Relaxed structures from a DFT study of interstitial Ru in GaN (P63mc)

They can include metastable forms and reference structures, such as a clean host or a free molecule. Learned potentials proposed many of the starting structures, and made any amorphous part.

A periodic cell (Ga78N78Ru, charge +2), relaxed in HSE06:
157
Lattice="11.1469 -2.7582 5.178 -1.5924 -8.2745 10.356 6.3697 -5.5163 -10.356" pbc="T T T"
N 7.959 -6.438 -8.411
Ga 6.359 -7.363 -7.768
N 6.368 -7.358 -5.817
N 9.55 -7.351 -5.806
N 12.73 -7.363 -5.814
N 4.778 -4.599 -5.818
Ga 6.397 -9.191 -5.171
Ga 9.561 -9.19 -5.172
Ga 4.782 -6.432 -5.179
Ga 7.951 -6.427 -5.194
Ga 11.149 -6.442 -5.179
N 6.379 -9.195 -3.207
N 9.555 -9.178 -3.197
N 12.734 -9.199 -3.208
N 15.922 -9.194 -3.229
N 4.782 -6.435 -3.227
N 7.945 -6.415 -3.245
N 11.163 -6.425 -3.237
N 3.189 -3.673 -3.227
N 6.363 -3.67 -3.232
Ga 9.551 -7.299 -2.66
Ga 4.782 -10.117 -2.589
Ga 7.967 -10.114 -2.591
Ga 11.145 -10.113 -2.592
Ga 14.335 -10.116 -2.592
Ga 12.742 -7.355 -2.589
Ga 15.914 -7.36 -2.589
Ga 6.371 -7.349 -2.59
Ga 4.779 -4.595 -2.591
Ga 7.954 -4.58 -2.597
N 6.207 -12.964 -0.705
N 9.552 -7.171 -0.704
N 11.164 -4.57 -0.651
N 4.779 -10.117 -0.635
N 7.979 -10.124 -0.594
N 11.127 -10.123 -0.594
N 14.329 -10.118 -0.635
N 3.188 -7.355 -0.633
N 6.374 -7.355 -0.634
N 12.738 -7.36 -0.635
N 4.776 -4.595 -0.637
N 7.948 -4.556 -0.645
N 3.18 -1.832 -0.634
Ga 7.699 -12.101 -0.122
Ga 11.407 -12.099 -0.121
Ga 9.554 -8.893 -0.121
Ga 4.692 -11.95 -0.003
Ga 14.416 -11.947 0
Ga 6.352 -9.183 0.025
Ga 12.758 -9.186 0.024
Ga 4.774 -6.43 0.005
Ga 7.917 -6.366 0
Ga 11.194 -6.375 -0.005
Ga 14.34 -6.435 -0.001
Ga 3.186 -3.681 0.004
Ga 6.354 -3.663 0
Ga 9.565 -3.683 -0.007
Ga 1.55 -0.993 -0.001
Ru 9.553 -11.032 0.711
N 4.771 -11.95 1.941
N 7.972 -11.945 1.932
N 11.135 -11.942 1.935
N 14.335 -11.95 1.947
N 3.178 -9.191 1.95
N 9.554 -9.212 1.935
N 7.958 -6.438 1.946
N 11.148 -6.445 1.94
N 9.55 -3.683 1.945
N 9.549 -14.731 1.965
N 6.347 -9.182 1.966
N 12.761 -9.183 1.964
N 1.599 -6.433 1.964
N 4.773 -6.432 1.958
N 3.185 -3.679 1.956
N 6.365 -3.682 1.951
Ga 6.338 -12.885 2.583
Ga 9.554 -12.942 2.644
Ga 12.765 -12.887 2.587
Ga 4.753 -10.113 2.594
Ga 7.897 -10.077 2.644
Ga 11.213 -10.075 2.649
Ga 14.351 -10.111 2.597
Ga 3.186 -7.355 2.599
Ga 6.357 -7.339 2.6
Ga 9.554 -7.33 2.585
Ga 12.752 -7.341 2.595
Ga 1.598 -4.597 2.597
Ga 4.774 -4.596 2.597
Ga 7.957 -4.592 2.589
Ga 11.137 -4.603 2.583
Ga 3.172 -1.854 2.598
Ga 6.372 -1.856 2.595
N 14.288 -15.639 4.531
N 6.37 -12.862 4.52
N 12.735 -12.87 4.527
N 1.601 -10.116 4.541
N 4.77 -10.114 4.541
N 9.553 -7.374 4.522
N 12.742 -7.355 4.543
N 7.952 -4.601 4.538
N 11.115 -4.63 4.532
N 9.557 -12.87 4.558
N 7.96 -10.116 4.558
N 11.156 -10.109 4.564
N 3.19 -7.354 4.556
N 6.37 -7.357 4.551
N 1.61 -4.595 4.555
N 4.777 -4.598 4.555
Ga 12.715 -14.712 5.178
Ga 7.957 -11.957 5.182
Ga 11.154 -11.95 5.188
Ga 4.772 -11.949 5.174
Ga 14.327 -11.946 5.179
Ga 3.184 -9.192 5.185
Ga 6.357 -9.199 5.177
Ga 9.555 -9.197 5.188
Ga 12.755 -9.186 5.197
Ga 11.141 -6.458 5.177
Ga 1.6 -6.432 5.18
Ga 4.779 -6.435 5.183
Ga 7.97 -6.437 5.163
Ga 6.367 -3.683 5.185
Ga 9.539 -3.687 5.175
N 12.737 -14.709 7.128
N 7.962 -11.958 7.124
N 11.154 -11.947 7.131
N 3.182 -9.182 7.148
N 6.372 -9.214 7.119
N 9.56 -9.195 7.133
N 7.989 -6.432 7.111
N 11.157 -6.439 7.126
N 1.58 -6.441 7.157
N 4.79 -6.441 7.158
Ga -0.046 -7.382 7.693
Ga 6.419 -7.379 7.695
Ga 9.561 -12.861 7.756
Ga 12.739 -12.872 7.768
Ga 1.591 -10.113 7.765
Ga 4.774 -10.112 7.765
Ga 7.971 -10.123 7.756
Ga 11.155 -10.11 7.77
Ga 9.573 -7.356 7.763
Ga 3.185 -7.349 7.763
N 4.77 -10.094 9.72
N 7.986 -10.134 9.705
N 11.161 -10.106 9.725
N 6.531 -7.442 9.652
N 9.6 -7.356 9.714
N 3.183 -7.328 9.761
Ga 11.162 -11.946 10.34
Ga 6.404 -9.261 10.35
Ga 9.561 -9.194 10.338
Ga 3.177 -9.205 10.38
N 11.14 -11.974 12.291
N 6.359 -9.195 12.296
N 9.531 -9.188 12.289
Ga 7.951 -10.121 12.937

A periodic cell (Ga78N78Ru), relaxed in HSE06:
157
Lattice="11.1469 -2.7582 5.178 -1.5924 -8.2745 10.356 6.3697 -5.5163 -10.356" pbc="T T T"
N 7.954 -6.44 -8.418
Ga 6.362 -7.359 -7.778
N 6.364 -7.36 -5.833
N 9.551 -7.352 -5.846
N 12.759 -7.363 -5.837
N 4.789 -4.603 -5.816
Ga 6.375 -9.189 -5.182
Ga 9.56 -9.18 -5.185
Ga 11.154 -6.453 -5.246
Ga 4.787 -6.439 -5.179
Ga 7.954 -6.44 -5.216
N 7.925 -6.455 -3.283
N 11.171 -6.465 -3.32
N 6.369 -9.197 -3.229
N 9.554 -9.189 -3.238
N 12.742 -9.191 -3.21
N 15.921 -9.191 -3.226
N 4.773 -6.438 -3.226
N 3.191 -3.682 -3.216
N 6.374 -3.676 -3.24
Ga 4.785 -10.112 -2.589
Ga 7.965 -10.106 -2.594
Ga 11.141 -10.1 -2.59
Ga 14.335 -10.114 -2.59
Ga 6.365 -7.358 -2.592
Ga 15.92 -7.353 -2.59
Ga 9.536 -7.326 -2.633
Ga 12.725 -7.345 -2.579
Ga 4.794 -4.6 -2.592
Ga 7.978 -4.622 -2.632
Ru 9.974 -5.273 -0.888
N 9.437 -7.428 -0.669
N 7.837 -4.65 -0.666
N 6.357 -12.879 -0.635
N 4.773 -10.123 -0.639
N 7.942 -10.137 -0.642
N 11.141 -10.103 -0.633
N 14.36 -10.14 -0.641
N 3.172 -7.363 -0.634
N 6.319 -7.38 -0.636
N 12.8 -7.432 -0.616
N 4.748 -4.602 -0.638
N 3.178 -1.84 -0.635
Ga 7.949 -11.966 -0.008
Ga 14.347 -11.964 -0.005
Ga 4.779 -11.947 0.017
Ga 11.13 -11.937 -0.005
Ga 12.779 -9.259 0.005
Ga 3.19 -9.199 0.002
Ga 6.356 -9.208 -0.003
Ga 9.523 -9.227 -0.004
Ga 4.753 -6.439 0.005
Ga 14.36 -6.434 0.007
Ga 3.182 -3.673 0.017
Ga 6.319 -3.68 0.004
Ga 1.579 -0.927 -0.01
Ga 7.869 -6.484 0.078
Ga 11.262 -6.723 0.239
N 9.555 -14.709 1.944
N 7.957 -11.953 1.943
N 14.341 -11.957 1.945
N 11.145 -11.94 1.946
N 6.369 -9.192 1.948
N 9.546 -9.192 1.944
N 4.775 -11.948 1.96
N 3.205 -9.191 1.952
N 12.755 -9.206 1.955
N 1.603 -6.426 1.964
N 4.775 -6.432 1.959
N 7.944 -6.443 2.006
N 3.188 -3.674 1.959
N 6.359 -3.681 1.955
N 11.179 -6.509 2.115
N 9.505 -3.614 2.117
Ga 6.363 -12.878 2.57
Ga 9.554 -12.868 2.567
Ga 12.744 -12.861 2.57
Ga 4.785 -10.113 2.594
Ga 7.956 -10.112 2.574
Ga 11.145 -10.096 2.572
Ga 14.341 -10.127 2.594
Ga 3.186 -7.355 2.596
Ga 6.346 -7.367 2.618
Ga 9.527 -7.379 2.643
Ga 1.593 -4.589 2.589
Ga 4.769 -4.596 2.6
Ga 7.924 -4.605 2.646
Ga 11.134 -4.604 2.573
Ga 3.179 -1.835 2.57
Ga 6.372 -1.839 2.578
Ga 12.799 -7.395 2.669
N 6.365 -12.877 4.51
N 9.567 -12.862 4.517
N 12.764 -12.879 4.508
N 1.674 -10.114 4.543
N 4.809 -10.113 4.543
N 7.968 -10.094 4.515
N 11.148 -10.078 4.51
N 3.197 -7.348 4.549
N 1.604 -4.574 4.539
N 4.782 -4.59 4.548
N 11.137 -4.601 4.536
N 14.325 -15.608 4.597
N 6.363 -7.356 4.563
N 9.539 -7.362 4.58
N 12.751 -7.364 4.593
N 7.948 -4.604 4.582
Ga 7.947 -11.936 5.109
Ga 11.19 -11.922 5.082
Ga 12.725 -14.697 5.198
Ga 4.786 -11.953 5.168
Ga 3.234 -9.188 5.185
Ga 6.385 -9.195 5.191
Ga 9.554 -9.203 5.191
Ga 12.739 -9.203 5.199
Ga 1.618 -6.401 5.181
Ga 4.779 -6.425 5.189
Ga 7.953 -6.441 5.205
Ga 11.142 -6.438 5.178
Ga 6.365 -3.669 5.198
Ga 9.55 -3.676 5.178
N 7.95 -11.914 7.036
N 11.253 -11.891 6.993
N 12.731 -14.702 7.149
N 3.19 -9.193 7.138
N 6.372 -9.188 7.142
N 9.556 -9.204 7.144
N 1.592 -6.434 7.134
N 4.774 -6.427 7.139
N 7.962 -6.441 7.149
N 11.144 -6.439 7.13
Ga 9.643 -12.821 7.469
Ga 12.752 -12.857 7.764
Ga 1.597 -10.118 7.771
Ga 4.784 -10.12 7.765
Ga 7.961 -10.127 7.773
Ga 11.161 -10.113 7.766
Ga -0.002 -7.353 7.771
Ga 3.185 -7.352 7.766
Ga 9.558 -7.362 7.77
Ga 6.364 -7.349 7.769
N 9.952 -12.657 9.352
N 4.769 -10.113 9.722
N 11.184 -10.055 9.722
N 7.921 -10.023 9.737
N 3.179 -7.355 9.719
N 9.566 -7.357 9.721
N 6.354 -7.317 9.72
Ga 3.174 -9.192 10.349
Ga 11.283 -11.882 10.37
Ga 9.57 -9.184 10.364
Ga 6.326 -9.131 10.357
Ga 7.764 -11.709 10.595
N 11.146 -11.956 12.31
N 6.362 -9.181 12.305
N 9.55 -9.195 12.319
Ga 7.952 -10.044 13.028

A periodic cell (Ga78N78Ru, charge +2), relaxed in DD-r2SCAN (18.4% exact exchange):
157
Lattice="11.0986 -2.7462 5.1569 -1.5855 -8.2385 10.3138 6.342 -5.4924 -10.3138" pbc="T T T"
N 7.923 -6.41 -8.375
Ga 6.331 -7.331 -7.734
N 6.339 -7.325 -5.792
N 9.507 -7.319 -5.781
N 12.674 -7.33 -5.789
N 4.756 -4.58 -5.793
Ga 4.76 -6.404 -5.156
Ga 7.915 -6.399 -5.17
Ga 11.1 -6.415 -5.155
Ga 6.368 -9.151 -5.148
Ga 9.519 -9.15 -5.149
N 6.35 -9.155 -3.193
N 12.679 -9.159 -3.194
N 15.852 -9.154 -3.214
N 9.513 -9.138 -3.183
N 4.76 -6.407 -3.212
N 7.91 -6.388 -3.23
N 11.114 -6.397 -3.222
N 3.174 -3.658 -3.212
N 6.335 -3.654 -3.216
Ga 4.761 -10.073 -2.576
Ga 7.931 -10.069 -2.58
Ga 11.097 -10.069 -2.581
Ga 14.273 -10.072 -2.58
Ga 6.342 -7.316 -2.578
Ga 9.509 -7.267 -2.647
Ga 12.687 -7.322 -2.577
Ga 15.845 -7.328 -2.577
Ga 4.757 -4.575 -2.578
Ga 7.918 -4.561 -2.583
N 6.179 -12.908 -0.7
N 9.509 -7.14 -0.698
N 4.757 -10.073 -0.631
N 7.94 -10.078 -0.594
N 11.082 -10.077 -0.594
N 14.267 -10.074 -0.631
N 3.174 -7.323 -0.629
N 6.345 -7.322 -0.629
N 12.682 -7.327 -0.63
N 4.754 -4.575 -0.633
N 7.913 -4.536 -0.64
N 11.115 -4.55 -0.647
N 3.165 -1.825 -0.63
Ga 7.665 -12.048 -0.12
Ga 11.356 -12.046 -0.119
Ga 9.511 -8.856 -0.118
Ga 4.671 -11.899 -0.001
Ga 14.352 -11.895 0.002
Ga 6.321 -9.142 0.026
Ga 12.703 -9.145 0.025
Ga 4.752 -6.402 0.008
Ga 14.278 -6.406 0.002
Ga 7.882 -6.338 0.002
Ga 11.144 -6.347 -0.003
Ga 3.171 -3.665 0.006
Ga 9.523 -3.667 -0.005
Ga 6.325 -3.647 0.002
Ga 1.542 -0.989 0.001
Ru 9.511 -10.984 0.709
N 4.749 -11.898 1.935
N 7.933 -11.895 1.929
N 11.089 -11.893 1.931
N 14.272 -11.898 1.941
N 3.163 -9.151 1.944
N 9.512 -9.168 1.932
N 7.923 -6.41 1.941
N 11.099 -6.417 1.934
N 3.17 -3.663 1.95
N 6.337 -3.666 1.945
N 9.508 -3.667 1.939
N 9.507 -14.667 1.958
N 6.319 -9.143 1.959
N 12.705 -9.144 1.957
N 1.591 -6.405 1.958
N 4.752 -6.404 1.951
Ga 9.512 -12.887 2.637
Ga 6.309 -12.83 2.576
Ga 12.71 -12.832 2.58
Ga 4.732 -10.069 2.586
Ga 14.288 -10.067 2.589
Ga 7.861 -10.033 2.637
Ga 11.164 -10.031 2.642
Ga 3.171 -7.323 2.591
Ga 6.329 -7.308 2.591
Ga 9.512 -7.297 2.578
Ga 12.695 -7.309 2.587
Ga 1.59 -4.577 2.589
Ga 4.752 -4.576 2.589
Ga 7.922 -4.572 2.581
Ga 11.088 -4.583 2.575
Ga 3.157 -1.846 2.59
Ga 6.343 -1.848 2.586
N 14.225 -15.572 4.514
N 6.342 -12.807 4.505
N 9.515 -12.814 4.542
N 12.679 -12.814 4.512
N 1.593 -10.072 4.525
N 4.749 -10.07 4.524
N 7.925 -10.072 4.543
N 11.106 -10.065 4.549
N 3.176 -7.322 4.54
N 6.342 -7.325 4.534
N 9.51 -7.342 4.506
N 12.686 -7.324 4.526
N 1.602 -4.575 4.538
N 4.755 -4.578 4.539
N 7.917 -4.581 4.521
N 11.066 -4.61 4.515
Ga 7.934 -6.408 5.145
Ga 12.659 -14.648 5.16
Ga 4.75 -11.898 5.156
Ga 7.921 -11.906 5.164
Ga 11.105 -11.899 5.17
Ga 14.263 -11.894 5.16
Ga 3.169 -9.153 5.166
Ga 6.329 -9.159 5.159
Ga 9.512 -9.156 5.17
Ga 12.699 -9.146 5.179
Ga 1.593 -6.404 5.162
Ga 4.758 -6.407 5.164
Ga 11.092 -6.43 5.159
Ga 6.339 -3.667 5.165
Ga 9.497 -3.671 5.156
N 12.681 -14.645 7.101
N 7.927 -11.906 7.097
N 11.105 -11.895 7.104
N 6.344 -9.174 7.092
N 9.517 -9.155 7.106
N 3.167 -9.143 7.119
N 1.572 -6.413 7.129
N 4.769 -6.413 7.13
N 7.953 -6.404 7.085
N 11.108 -6.411 7.099
Ga 9.519 -12.805 7.727
Ga 12.683 -12.816 7.739
Ga 1.583 -10.07 7.736
Ga 4.752 -10.068 7.735
Ga 7.935 -10.079 7.727
Ga 11.106 -10.066 7.741
Ga -0.047 -7.35 7.664
Ga 3.17 -7.318 7.731
Ga 6.39 -7.347 7.666
Ga 9.531 -7.325 7.734
N 6.502 -7.409 9.615
N 4.749 -10.051 9.682
N 7.951 -10.09 9.668
N 11.112 -10.063 9.687
N 3.168 -7.301 9.719
N 9.558 -7.324 9.677
Ga 11.113 -11.894 10.301
Ga 3.163 -9.168 10.339
Ga 6.375 -9.221 10.31
Ga 9.519 -9.154 10.298
N 11.091 -11.922 12.243
N 6.331 -9.155 12.248
N 9.489 -9.148 12.241
Ga 7.916 -10.077 12.887

A periodic cell (Ga78N78Ru, charge +2), relaxed in r2SCAN:
157
Lattice="11.1433 -2.7573 5.1844 -1.5919 -8.2718 10.3687 6.3676 -5.5145 -10.3687" pbc="T T T"
N 7.955 -6.437 -8.42
Ga 6.356 -7.361 -7.774
N 6.365 -7.355 -5.824
N 12.725 -7.36 -5.821
N 9.546 -7.349 -5.813
N 4.776 -4.598 -5.824
Ga 6.394 -9.188 -5.175
Ga 9.557 -9.187 -5.177
Ga 4.78 -6.43 -5.182
Ga 7.948 -6.426 -5.196
Ga 11.145 -6.441 -5.181
N 6.375 -9.191 -3.212
N 9.551 -9.175 -3.204
N 12.731 -9.196 -3.213
N 15.916 -9.191 -3.232
N 4.779 -6.433 -3.23
N 7.942 -6.414 -3.248
N 11.159 -6.423 -3.239
N 3.187 -3.672 -3.23
N 6.361 -3.669 -3.234
Ga 9.547 -7.298 -2.66
Ga 4.781 -10.114 -2.589
Ga 7.963 -10.11 -2.596
Ga 11.142 -10.109 -2.597
Ga 14.33 -10.112 -2.592
Ga 12.738 -7.352 -2.589
Ga 15.908 -7.357 -2.589
Ga 6.368 -7.346 -2.591
Ga 4.776 -4.593 -2.59
Ga 7.951 -4.579 -2.596
N 6.203 -12.961 -0.705
N 9.548 -7.167 -0.703
N 11.16 -4.568 -0.651
N 4.775 -10.113 -0.635
N 7.967 -10.115 -0.603
N 11.133 -10.114 -0.604
N 14.325 -10.114 -0.636
N 3.186 -7.352 -0.633
N 6.37 -7.351 -0.634
N 12.735 -7.356 -0.635
N 4.773 -4.593 -0.637
N 7.945 -4.555 -0.644
N 3.177 -1.833 -0.634
Ga 7.695 -12.098 -0.118
Ga 11.403 -12.095 -0.118
Ga 9.55 -8.89 -0.117
Ga 4.689 -11.946 0.001
Ga 14.411 -11.942 0.004
Ga 6.346 -9.178 0.028
Ga 12.756 -9.181 0.027
Ga 4.77 -6.428 0.009
Ga 7.913 -6.364 0.004
Ga 11.19 -6.373 -0.001
Ga 14.336 -6.432 0.003
Ga 3.184 -3.681 0.007
Ga 6.351 -3.663 0.003
Ga 9.561 -3.682 -0.004
Ga 1.549 -0.993 0.002
Ru 9.549 -11.028 0.709
N 4.767 -11.946 1.945
N 7.964 -11.943 1.946
N 11.134 -11.941 1.948
N 9.55 -9.205 1.949
N 11.145 -6.442 1.944
N 9.547 -3.681 1.949
N 9.545 -14.727 1.968
N 14.33 -11.946 1.951
N 3.176 -9.188 1.953
N 6.343 -9.179 1.969
N 12.757 -9.18 1.967
N 1.598 -6.431 1.968
N 4.771 -6.429 1.961
N 7.954 -6.435 1.95
N 3.183 -3.678 1.959
N 6.362 -3.681 1.954
Ga 6.332 -12.883 2.591
Ga 12.763 -12.885 2.595
Ga 4.751 -10.109 2.601
Ga 14.346 -10.107 2.604
Ga 3.184 -7.352 2.604
Ga 6.355 -7.337 2.606
Ga 9.55 -7.324 2.593
Ga 12.747 -7.338 2.602
Ga 1.596 -4.596 2.603
Ga 4.771 -4.594 2.603
Ga 7.954 -4.589 2.596
Ga 11.133 -4.601 2.59
Ga 3.17 -1.853 2.605
Ga 6.369 -1.855 2.601
Ga 9.55 -12.938 2.653
Ga 7.893 -10.074 2.653
Ga 11.209 -10.072 2.658
N 14.283 -15.634 4.537
N 6.367 -12.859 4.529
N 12.73 -12.866 4.535
N 1.599 -10.112 4.548
N 4.768 -10.11 4.548
N 9.548 -7.37 4.53
N 12.737 -7.353 4.55
N 7.95 -4.599 4.544
N 11.111 -4.629 4.539
N 9.553 -12.867 4.568
N 7.957 -10.112 4.568
N 11.151 -10.106 4.574
N 3.188 -7.352 4.561
N 6.368 -7.355 4.557
N 1.608 -4.593 4.56
N 4.775 -4.596 4.56
Ga 12.71 -14.707 5.188
Ga 7.953 -11.954 5.192
Ga 4.769 -11.945 5.185
Ga 11.149 -11.947 5.199
Ga 14.32 -11.942 5.189
Ga 3.182 -9.189 5.193
Ga 6.354 -9.196 5.188
Ga 9.55 -9.193 5.199
Ga 12.75 -9.183 5.208
Ga 11.137 -6.456 5.187
Ga 1.599 -6.43 5.188
Ga 4.777 -6.433 5.191
Ga 7.966 -6.434 5.173
Ga 6.365 -3.682 5.193
Ga 9.535 -3.685 5.185
N 12.732 -14.704 7.138
N 7.959 -11.954 7.135
N 11.149 -11.943 7.141
N 6.369 -9.211 7.13
N 9.555 -9.192 7.143
N 7.985 -6.43 7.121
N 11.152 -6.437 7.136
N 3.18 -9.181 7.155
N 1.579 -6.439 7.163
N 4.788 -6.439 7.164
Ga -0.045 -7.379 7.706
Ga 6.415 -7.376 7.708
Ga 9.557 -12.857 7.769
Ga 12.734 -12.867 7.781
Ga 1.59 -10.11 7.778
Ga 4.771 -10.109 7.777
Ga 7.967 -10.12 7.769
Ga 11.151 -10.107 7.782
Ga 9.569 -7.354 7.776
Ga 3.183 -7.348 7.771
N 4.769 -10.093 9.733
N 7.983 -10.131 9.718
N 11.156 -10.103 9.737
N 6.53 -7.44 9.665
N 9.596 -7.354 9.727
N 3.181 -7.337 9.764
Ga 11.158 -11.942 10.356
Ga 6.4 -9.259 10.366
Ga 3.176 -9.206 10.396
Ga 9.557 -9.191 10.354
N 11.136 -11.97 12.307
N 6.357 -9.193 12.312
N 9.527 -9.185 12.305
Ga 7.949 -10.118 12.957

A periodic cell (Ga78N78Ru), relaxed in r2SCAN:
157
Lattice="11.1433 -2.7573 5.1844 -1.5919 -8.2718 10.3687 6.3676 -5.5145 -10.3687" pbc="T T T"
N 7.951 -6.439 -8.43
Ga 6.358 -7.357 -7.788
N 9.547 -7.35 -5.855
N 6.36 -7.36 -5.843
N 12.755 -7.361 -5.846
N 4.787 -4.603 -5.824
Ga 11.15 -6.452 -5.254
Ga 6.372 -9.187 -5.188
Ga 9.557 -9.177 -5.19
Ga 4.785 -6.438 -5.185
Ga 7.949 -6.44 -5.224
N 7.917 -6.456 -3.293
N 11.169 -6.464 -3.327
N 6.366 -9.196 -3.235
N 9.551 -9.185 -3.244
N 12.737 -9.189 -3.215
N 15.915 -9.189 -3.232
N 4.77 -6.437 -3.232
N 3.19 -3.682 -3.221
N 6.374 -3.677 -3.246
Ga 4.783 -10.11 -2.592
Ga 7.963 -10.103 -2.597
Ga 11.137 -10.096 -2.593
Ga 14.33 -10.112 -2.593
Ga 6.36 -7.358 -2.595
Ga 15.914 -7.352 -2.592
Ga 9.531 -7.32 -2.636
Ga 12.721 -7.344 -2.582
Ga 4.793 -4.599 -2.595
Ga 7.979 -4.626 -2.634
Ru 9.98 -5.267 -0.896
N 9.427 -7.433 -0.674
N 7.824 -4.651 -0.67
N 6.354 -12.876 -0.638
N 4.771 -10.121 -0.642
N 7.938 -10.136 -0.644
N 11.137 -10.1 -0.636
N 14.355 -10.138 -0.644
N 3.17 -7.362 -0.636
N 6.316 -7.378 -0.639
N 12.796 -7.431 -0.619
N 4.745 -4.601 -0.641
N 3.177 -1.84 -0.637
Ga 7.946 -11.964 -0.007
Ga 14.343 -11.962 -0.005
Ga 4.776 -11.944 0.018
Ga 11.126 -11.934 -0.004
Ga 12.775 -9.258 0.005
Ga 3.189 -9.197 0.003
Ga 6.353 -9.206 -0.003
Ga 9.519 -9.228 -0.002
Ga 4.751 -6.438 0.005
Ga 14.354 -6.433 0.008
Ga 3.179 -3.673 0.018
Ga 6.313 -3.677 0.006
Ga 1.577 -0.928 -0.01
Ga 7.866 -6.482 0.078
Ga 11.255 -6.725 0.241
N 9.551 -14.705 1.944
N 7.953 -11.951 1.944
N 14.337 -11.954 1.945
N 11.141 -11.937 1.947
N 6.366 -9.189 1.948
N 9.542 -9.191 1.945
N 4.773 -11.945 1.96
N 3.204 -9.189 1.953
N 12.75 -9.204 1.956
N 1.602 -6.424 1.965
N 4.773 -6.431 1.96
N 7.941 -6.441 2.007
N 3.186 -3.673 1.96
N 6.355 -3.68 1.956
N 11.174 -6.509 2.119
N 9.5 -3.614 2.12
Ga 6.36 -12.875 2.573
Ga 9.55 -12.864 2.571
Ga 12.739 -12.857 2.573
Ga 4.783 -10.11 2.598
Ga 7.953 -10.11 2.578
Ga 11.141 -10.093 2.575
Ga 14.336 -10.124 2.598
Ga 3.185 -7.353 2.6
Ga 6.344 -7.365 2.622
Ga 9.523 -7.378 2.648
Ga 1.592 -4.588 2.592
Ga 4.767 -4.595 2.604
Ga 11.129 -4.604 2.576
Ga 3.177 -1.836 2.573
Ga 6.369 -1.839 2.582
Ga 12.796 -7.394 2.673
Ga 7.92 -4.604 2.65
N 6.362 -12.874 4.513
N 9.564 -12.859 4.521
N 12.76 -12.876 4.511
N 1.677 -10.112 4.546
N 4.808 -10.111 4.547
N 7.966 -10.091 4.519
N 11.144 -10.074 4.513
N 1.604 -4.572 4.543
N 11.133 -4.601 4.54
N 14.32 -15.604 4.601
N 6.361 -7.354 4.567
N 9.535 -7.36 4.584
N 12.746 -7.363 4.597
N 3.196 -7.346 4.553
N 4.78 -4.589 4.552
N 7.945 -4.604 4.586
Ga 7.943 -11.933 5.114
Ga 11.187 -11.918 5.085
Ga 12.721 -14.693 5.205
Ga 4.784 -11.951 5.175
Ga 3.235 -9.186 5.192
Ga 6.383 -9.193 5.197
Ga 9.55 -9.201 5.199
Ga 12.735 -9.2 5.206
Ga 1.618 -6.398 5.188
Ga 4.777 -6.424 5.196
Ga 7.949 -6.44 5.213
Ga 11.137 -6.437 5.185
Ga 6.363 -3.669 5.205
Ga 9.547 -3.675 5.185
N 7.947 -11.909 7.042
N 11.252 -11.886 6.995
N 3.189 -9.191 7.146
N 6.37 -9.185 7.149
N 1.591 -6.433 7.141
N 4.772 -6.425 7.146
N 11.14 -6.438 7.136
N 12.726 -14.698 7.156
N 9.553 -9.202 7.151
N 7.959 -6.44 7.156
Ga 9.641 -12.817 7.47
Ga 12.747 -12.853 7.774
Ga 1.597 -10.116 7.782
Ga 4.783 -10.119 7.775
Ga 7.958 -10.124 7.783
Ga 11.157 -10.111 7.776
Ga -0.002 -7.351 7.782
Ga 3.183 -7.351 7.777
Ga 9.555 -7.361 7.78
Ga 6.361 -7.347 7.78
N 9.967 -12.645 9.349
N 4.766 -10.11 9.732
N 11.181 -10.051 9.732
N 7.917 -10.02 9.747
N 3.178 -7.354 9.729
N 9.563 -7.357 9.731
N 6.351 -7.315 9.73
Ga 11.285 -11.876 10.386
Ga 3.172 -9.19 10.362
Ga 9.566 -9.183 10.378
Ga 6.323 -9.129 10.37
Ga 7.758 -11.707 10.61
N 11.142 -11.953 12.326
N 6.36 -9.179 12.318
N 9.547 -9.194 12.333
Ga 7.948 -10.041 13.044
